Relaxed surfaces of Li12Nb2Sb2O17 (Cm)

Miller indices refer to the conventional cell with roughly a = 8.5 Å, b = 12.0 Å, c = 7.3 Å, beta = 125.2°. A slab's termination, or an adsorbate's site, needn't be the most stable one. Unless it was free, the lattice is the bulk crystal's, which may come from another functional.

A (021) slab (36 Li, 6 Nb, 51 O and 6 Sb atoms), relaxed in r2SCAN with the first 33 atoms held:
99
Lattice="8.5312 0 0 -0.0289 8.5253 0 0 0 26.2081" pbc="T T F"
Li 1.991 2.139 11.692
Li 1.727 6.506 11.655
O 4.248 1.995 11.811
Li 4.232 4.079 11.821
Li 8.415 4.244 11.754
O 4.285 6.437 11.758
O 8.28 6.393 11.766
O 6.176 8.313 11.755
O 2.182 8.513 11.833
O 6.279 4.378 11.866
Sb 6.367 6.303 11.947
Li 0.019 8.508 11.901
Nb 4.054 0.164 12.014
O 0.031 2.131 12.029
O 2.099 4.142 12.002
Li 6.293 2.416 12.077
O 1.522 6.282 13.527
Nb 2.248 4.395 13.839
Sb 8.415 2.047 13.945
O 6.319 6.408 13.888
O 4.24 8.52 13.855
O 8.505 0.123 14.038
O 6.476 2.146 14.028
O 4.088 4.149 13.956
Li 6.182 4.26 13.998
Li 8.272 6.685 14.034
Li 4.407 2.147 14.064
O 1.98 2.233 14.12
O 0.073 4.058 14.126
Li 1.979 8.322 14.1
Li 6.347 8.523 14.173
Li 4.434 6.515 14.314
O 2.567 6.285 14.553
O 3.88 2.158 7.293
Li 5.801 2.464 7.294
O 0.094 2.301 7.402
O 6.539 4.239 7.483
Li 6.099 6.265 7.52
O 1.959 0.123 7.622
O 1.91 4.067 7.574
Li 3.872 4.316 7.629
O 0.085 6.177 7.581
Li 8.489 8.191 7.628
Li 3.997 8.455 7.579
Sb 2.018 2.057 7.736
Li 2.024 6.569 7.691
O 4.098 6.362 7.762
O 6.353 8.252 7.754
Nb 8.372 4.351 7.854
O 5.673 1.957 9.143
Nb 6.454 0.104 9.537
O 2.033 2.119 9.676
O 8.428 4.267 9.692
Sb 4.043 6.287 9.688
O 8.278 8.436 9.723
Li 1.839 8.489 9.721
Li 3.962 2.428 9.839
Li 6.219 4.068 9.835
O 4.152 4.361 9.783
Li 0.101 6.406 9.786
O 2.115 6.392 9.796
Li 2.028 4.239 9.922
O 6.141 6.459 9.851
O 4.249 8.304 9.855
Li 0.094 2.149 10.055
O 6.706 2.049 10.19
Li 4.231 0.009 15.906
Li 6.333 6.446 15.92
Li 6.125 2.122 16.012
O 0.103 2.196 16.024
O 2.09 0.127 16.101
O 4.125 2.11 16.104
O 2.015 4.062 16.05
O 6.493 4.243 16.128
O 0.016 6.253 16.05
Li 0.012 8.361 16.069
Sb 2.189 2.049 16.217
Li 4.388 4.228 16.158
O 4.389 6.5 16.218
O 6.473 0.052 16.258
Nb 8.343 4.424 16.268
Li 2.05 6.716 16.311
Nb 6.616 0.025 18.111
O 2.108 2.105 18.149
O 0.034 4.266 18.102
Sb 4.232 6.453 18.118
O 6.059 2.074 18.152
Li 6.174 4.116 18.224
Li 2.305 4.262 18.204
O 8.414 8.232 18.207
Li 1.852 8.486 18.196
Li 4.09 1.826 18.3
O 4.29 4.549 18.33
Li 0.304 6.338 18.333
O 2.298 6.508 18.264
O 6.237 6.597 18.42
O 4.455 8.383 18.483
Li 0.22 2.355 18.593
O 6.949 1.666 19.267

A (20-1) slab (36 Li, 6 Nb, 51 O and 6 Sb atoms), relaxed in r2SCAN with the first 33 atoms held:
99
Lattice="8.5312 0 0 -0.1537 8.5299 0 0 0 25.9325" pbc="T T F"
Li 4.405 2.135 11.653
Li 2.055 4.443 11.653
Li 8.243 2.414 11.824
O 6.369 6.485 11.843
Li 2.265 8.285 11.824
O 6.358 1.988 11.929
Li 6.357 4.057 11.928
O 8.318 4.393 11.937
O 1.873 6.393 11.929
Li 3.941 6.429 11.928
O 4.243 8.396 11.937
O 8.238 8.388 11.894
Sb 6.309 0.047 12.028
Sb -0.067 6.309 12.028
O 2.624 1.626 12.054
O 1.579 2.653 12.054
O 4.101 4.176 12.073
Nb 1.897 1.932 13.942
Nb 4.294 4.372 13.904
O 8.375 6.395 13.952
O 6.243 8.489 13.952
Li 6.494 2.09 14.078
O 6.138 4.191 14.08
Li 8.301 4.258 14.086
O 4.079 6.213 14.08
Li 1.973 6.531 14.078
Li 4.108 8.376 14.086
O 2.047 0.094 14.189
O 0.058 2.048 14.189
O 4.072 2.218 14.28
O 2.144 4.111 14.28
Li 6.341 6.457 14.279
Li 8.291 8.442 14.251
O 3.964 4.036 7.38
O 4.044 0.219 7.583
Li 6.459 0.236 7.612
O 6.137 2.166 7.582
O 0.146 4.047 7.583
Li 6.732 3.997 7.575
O 2.056 6.175 7.582
Li 0.12 6.462 7.612
Li 3.875 6.803 7.575
Li 2.111 0.04 7.746
Li 0.002 2.112 7.746
O 2.195 2.235 7.653
O 6.824 5.908 7.69
O 5.785 6.929 7.69
Sb 4.23 2.096 7.848
Sb 2.02 4.267 7.848
O 8.36 8.512 7.858
Nb 6.119 6.23 9.609
Nb 0.143 0.145 9.712
O 4.231 2.176 9.745
O 2.1 4.269 9.745
O 8.439 1.992 9.819
O 1.839 8.474 9.819
Li 4.115 0 9.937
Li 6.322 2.309 9.891
Li -0.074 4.114 9.937
O 6.268 4.387 9.855
O 4.273 6.346 9.855
Li 2.194 6.363 9.891
O 8.282 6.504 9.967
O 6.353 8.398 9.967
Li 2.197 2.237 10.159
Li 4.153 4.228 10.152
Li 6.401 0.172 15.988
Li 0.057 6.403 15.988
O 2.16 2.199 16.077
O 4.036 4.11 16.123
O 4.127 0.116 16.175
O 6.206 2.115 16.162
Li 6.61 3.99 16.208
O 0.041 4.128 16.175
O 6.787 5.86 16.182
O 2.003 6.243 16.162
Li 3.87 6.681 16.208
O 5.737 6.892 16.182
Sb 4.27 2.026 16.312
Li 8.289 2.132 16.291
Sb 1.949 4.306 16.312
Li 1.982 8.326 16.291
O 8.281 8.432 16.281
Nb 6.151 6.263 18.082
Nb 8.354 8.506 18.145
O 4.178 2.114 18.219
O 2.039 4.216 18.219
O 8.351 1.833 18.387
Li 2.045 2.082 18.449
Li 6.381 2.353 18.383
O 6.296 4.408 18.434
Li 8.425 4.42 18.37
Li 2.237 6.422 18.383
O 4.293 6.374 18.434
O 1.682 8.383 18.387
Li 4.267 8.503 18.37
Li 4.128 4.203 18.454
O 8.129 6.481 18.544
O 6.333 8.244 18.544

A (001) slab (24 Li, 4 Nb, 34 O and 4 Sb atoms), relaxed in r2SCAN with the first 25 atoms held:
66
Lattice="7.4308 0 0 -2.5403 6.9831 0 0 0 26.5939" pbc="T T F"
O 1.255 1.792 11.656
O 3.598 5.138 11.731
Li 4.794 6.845 11.744
O 3.646 0.075 11.751
O -1.176 3.452 11.751
Li 5.043 1.678 11.93
Li -0.147 5.313 11.93
Nb 2.548 3.638 12.015
O 3.632 2.672 13.179
O 1.269 4.327 13.179
Li 5.072 4.291 13.226
Li 2.298 6.233 13.226
O 6.232 0.719 13.368
Li 2.854 0.768 13.375
Li -0.254 2.945 13.375
O -1.455 6.103 13.368
Nb 0.088 0.126 14.573
Li 4.859 1.815 14.742
Li 0.045 5.186 14.742
O 6.024 3.622 14.84
O 1.345 6.899 14.84
O 1.772 1.253 14.855
O 0.572 2.093 14.855
Li 2.342 3.343 14.938
O 3.739 5.338 14.966
O 3.634 2.633 7.433
O 1.232 4.315 7.433
Li 5.224 3.654 7.482
Li 1.648 6.159 7.482
Nb 2.528 3.61 8.488
O 4.283 4.828 8.699
O 3.073 5.676 8.699
O 3.602 0.058 8.954
Li 4.808 1.727 9.021
O 1.288 1.839 9.022
O -1.177 3.405 8.954
Li -0.02 5.109 9.021
Li 4.715 6.732 9.188
Sb 2.488 0.764 10.326
O 6.273 0.953 10.343
Sb -0.133 2.599 10.326
O 3.465 2.568 10.333
O 1.229 4.134 10.333
O -1.249 6.221 10.343
Li 5.155 4.445 10.409
Li 2.415 6.364 10.409
O 6.222 0.655 16.312
Sb 4.966 4.28 16.322
O -1.512 6.071 16.312
Sb 2.325 6.131 16.322
Li 2.76 1.036 16.415
O 3.762 2.756 16.373
Li 0.03 2.948 16.415
O 1.304 4.477 16.373
Li 2.334 3.332 17.503
O 3.719 5.31 17.62
O 3.803 0.029 17.665
Li 5.072 1.68 17.665
O -1.273 3.583 17.665
Li -0.155 5.341 17.665
O 1.207 1.723 17.859
Nb 0.104 0.148 18.109
Li 2.662 0.519 18.978
Li -0.422 2.679 18.978
O 6.288 0.983 19.13
O -1.226 6.245 19.13
